Relaxed structures: F-43m CuBr(110) on P42/mnm Bi2MgO6(110)

3 cells of CuBr(110) on 1 of Bi2MgO6(110), with [1-1-2] along [1-10]; the film is strained by +0.2% and −0.9% in the plane and +0.5% along its normal. The learned potential PET-MAD placed the film on the substrate, for up to three pairs of terminations. DFT then relaxed up to 6 Å on each side of the interface, with the rest of the substrate held and the rest of the film rigid, and the same atoms of each slab alone.

The interface (28 Bi, 36 Br, 36 Cu, 14 Mg and 84 O atoms), relaxed in r2SCAN+rVV10:
198
Lattice="6.825 0 0 0 9.7636 0 0 0 60.48" pbc="T T F"
O 3.411 0 6.593
O 3.395 3.241 6.698
O 3.41 6.523 6.694
O 1.311 4.885 7.764
O 5.515 4.88 7.77
O 1.261 1.596 7.882
Bi 3.416 1.639 7.877
O 5.57 1.603 7.858
Mg 3.411 4.882 7.875
Bi 3.414 8.125 7.876
O 1.259 8.166 7.877
O 5.568 8.167 7.872
Bi 0.006 3.227 8.126
Bi 6.824 6.538 8.124
Mg 0 0.001 8.151
O 3.411 3.244 9.331
O 3.414 6.515 9.329
O 3.42 9.762 9.276
O 6.821 0 10.129
O 6.822 3.287 10.153
O 6.823 6.475 10.151
O 2.086 1.603 11.431
O 4.739 1.604 11.432
Bi 3.412 3.255 11.425
Bi 3.41 6.508 11.424
O 2.085 8.159 11.432
O 4.739 8.157 11.435
Mg 3.412 9.762 11.393
Bi 0 1.624 11.494
O 2.055 4.881 11.451
O 4.766 4.881 11.452
Mg 6.822 4.881 11.493
Bi 0 8.14 11.494
O 0 0 12.797
O 0 3.273 12.757
O 0 6.491 12.757
O 3.413 0 13.509
O 3.413 3.273 13.548
O 3.413 6.491 13.548
Mg 0 0 14.859
O 1.311 1.609 14.859
Bi 3.413 1.628 14.859
O 5.514 1.609 14.859
Bi 0 3.253 14.859
O 1.35 4.882 14.859
Mg 3.413 4.882 14.859
O 5.475 4.882 14.859
Bi 0 6.51 14.859
Bi 3.413 8.135 14.859
O 1.311 8.155 14.859
O 5.514 8.155 14.859
O 3.413 0 16.209
O 3.413 3.273 16.169
O 3.413 6.491 16.169
O 0 0 16.921
O 0 3.273 16.961
O 0 6.491 16.961
Mg 3.413 0 18.271
Bi 0 1.628 18.271
O 2.102 1.609 18.271
O 4.723 1.609 18.271
Bi 3.413 3.253 18.271
Mg 0 4.882 18.271
O 2.062 4.882 18.271
O 4.763 4.882 18.271
Bi 3.413 6.51 18.271
Bi 0 8.135 18.271
O 2.102 8.155 18.271
O 4.723 8.155 18.271
O 0 0 19.621
O 0 3.273 19.582
O 0 6.491 19.582
O 3.413 0 20.334
O 3.413 3.273 20.373
O 3.413 6.491 20.373
Mg 0 0 21.684
O 1.311 1.609 21.684
Bi 3.413 1.628 21.684
O 5.514 1.609 21.684
Bi 0 3.253 21.684
O 1.35 4.882 21.684
Mg 3.413 4.882 21.684
O 5.475 4.882 21.684
Bi 0 6.51 21.684
Bi 3.413 8.135 21.684
O 1.311 8.155 21.684
O 5.514 8.155 21.684
O 3.413 0 23.034
O 3.413 3.273 22.994
O 3.413 6.491 22.994
O 0 0 23.746
O 0 3.273 23.786
O 0 6.491 23.786
Bi 6.821 8.136 25.044
O 2.092 1.612 25.126
O 4.73 1.599 25.095
Bi 6.822 1.65 25.097
Bi 3.42 3.237 25.092
Mg 0.003 4.858 25.113
O 4.763 4.879 25.141
Bi 3.413 6.495 25.076
Mg 3.405 9.76 25.093
O 2.067 4.875 25.165
O 2.095 8.125 25.157
O 4.72 8.135 25.167
O 6.795 6.484 26.418
O 0.003 9.747 26.401
O 6.811 3.244 26.502
O 3.393 0.015 27.171
O 3.467 3.242 27.206
O 3.426 6.465 27.242
Mg 0.015 0.002 28.356
Mg 3.342 4.821 28.44
Bi 3.507 8.141 28.444
Bi 0.069 6.583 28.457
Bi 3.386 1.625 28.591
Bi 6.763 3.16 28.64
O 1.35 8.221 28.632
O 5.601 8.211 28.643
O 5.453 1.427 28.666
O 1.293 1.504 28.688
O 1.383 5.093 28.823
O 5.285 5.389 29.148
O 3.316 3.295 29.832
O 3.46 9.681 29.91
O 3.299 7.111 30.325
Cu 4.529 5.869 30.872
Cu 2.396 8.648 31.102
Cu 3.089 3.275 31.7
Br 0.483 7.462 31.876
Br 5.399 4.062 32.119
Br 2.156 0.99 32.294
Br 1.882 4.11 33.736
Cu 1.732 6.571 33.663
Br 4.014 7.373 33.729
Cu 3.706 0.01 33.766
Br 5.962 0.846 33.945
Cu 6.489 3.18 34.126
Cu 5.073 6.588 35.708
Cu 0.432 9.693 35.696
Cu 2.833 3.211 35.769
Br 0.597 7.265 35.808
Br 5.106 4.133 35.919
Br 2.712 0.799 35.956
Br 6.263 0.787 37.827
Cu 6.249 3.22 37.824
Br 1.713 4.042 37.827
Cu 1.699 6.474 37.824
Br 3.988 7.296 37.827
Cu 3.974 9.729 37.824
Br 2.851 0.787 39.824
Cu 2.837 3.22 39.821
Br 5.126 4.042 39.824
Cu 5.112 6.474 39.821
Br 0.576 7.296 39.824
Cu 0.562 9.729 39.821
Br 6.263 0.787 41.822
Cu 6.249 3.22 41.819
Br 1.713 4.042 41.822
Cu 1.699 6.474 41.819
Br 3.988 7.296 41.822
Cu 3.974 9.729 41.819
Br 2.851 0.787 43.819
Cu 2.837 3.22 43.816
Br 5.126 4.042 43.819
Cu 5.112 6.474 43.816
Br 0.576 7.296 43.819
Cu 0.562 9.729 43.816
Br 6.263 0.787 45.816
Cu 6.249 3.22 45.813
Br 1.713 4.042 45.816
Cu 1.699 6.474 45.813
Br 3.988 7.296 45.816
Cu 3.974 9.729 45.813
Br 2.851 0.787 47.813
Cu 2.837 3.22 47.81
Br 5.126 4.042 47.813
Cu 5.112 6.474 47.81
Br 0.576 7.296 47.813
Cu 0.562 9.729 47.81
Br 6.123 0.9 49.649
Br 1.573 4.154 49.649
Br 3.848 7.409 49.649
Cu 3.876 0.047 50.072
Cu 6.151 3.301 50.072
Cu 1.601 6.556 50.072
Br 2.533 1.048 51.757
Br 4.808 4.303 51.757
Br 0.258 7.557 51.757
Cu 0.075 0.353 51.86
Cu 2.35 3.608 51.86
Cu 4.625 6.862 51.86
Cu 6.662 2.957 52.641
Cu 2.112 6.212 52.641
Cu 4.387 9.466 52.641
Br 5.968 1.023 53.917
Br 1.419 4.277 53.917
Br 3.693 7.532 53.917

The strained slab of F-43m CuBr(110) alone (36 Br and 36 Cu atoms), relaxed in r2SCAN+rVV10:
72
Lattice="6.825 0 0 0 9.7636 0 0 0 35.84" pbc="T T F"
Br 2.542 1.012 6.819
Br 4.824 4.265 6.816
Br 0.271 7.517 6.819
Cu 3.218 2.96 8.083
Cu 5.502 6.205 8.095
Cu 0.948 9.463 8.088
Cu 3.462 0.364 8.881
Cu 5.724 3.61 8.886
Cu 1.194 6.88 8.886
Br 5.93 1.049 8.989
Br 1.379 4.305 8.992
Br 3.658 7.557 8.989
Cu 0.454 0.032 10.659
Cu 2.728 3.284 10.656
Cu 5.003 6.538 10.661
Br 2.696 0.89 11.098
Br 4.969 4.145 11.102
Br 0.42 7.401 11.099
Br 6.254 0.776 12.935
Cu 6.24 3.208 12.932
Br 1.704 4.03 12.935
Cu 1.69 6.463 12.932
Br 3.979 7.285 12.935
Cu 3.965 9.717 12.932
Br 2.841 0.776 14.932
Cu 2.827 3.208 14.929
Br 5.117 4.03 14.932
Cu 5.102 6.463 14.929
Br 0.567 7.285 14.932
Cu 0.552 9.717 14.929
Br 6.254 0.776 16.929
Cu 6.24 3.208 16.926
Br 1.704 4.03 16.929
Cu 1.69 6.463 16.926
Br 3.979 7.285 16.929
Cu 3.965 9.717 16.926
Br 2.841 0.776 18.927
Cu 2.827 3.208 18.924
Br 5.117 4.03 18.927
Cu 5.102 6.463 18.924
Br 0.567 7.285 18.927
Cu 0.552 9.717 18.924
Br 6.254 0.776 20.924
Cu 6.24 3.208 20.921
Br 1.704 4.03 20.924
Cu 1.69 6.463 20.921
Br 3.979 7.285 20.924
Cu 3.965 9.717 20.921
Br 2.841 0.776 22.921
Cu 2.827 3.208 22.918
Br 5.117 4.03 22.921
Cu 5.102 6.463 22.918
Br 0.567 7.285 22.921
Cu 0.552 9.717 22.918
Br 6.114 0.888 24.757
Br 1.564 4.143 24.757
Br 3.839 7.397 24.757
Cu 3.866 0.035 25.18
Cu 6.141 3.29 25.18
Cu 1.591 6.544 25.18
Br 2.523 1.037 26.864
Br 4.798 4.291 26.864
Br 0.248 7.546 26.864
Cu 0.066 0.342 26.968
Cu 2.341 3.596 26.968
Cu 4.616 6.851 26.968
Cu 6.653 2.946 27.748
Cu 2.103 6.2 27.748
Cu 4.378 9.455 27.748
Br 5.959 1.011 29.024
Br 1.409 4.266 29.024
Br 3.684 7.521 29.024
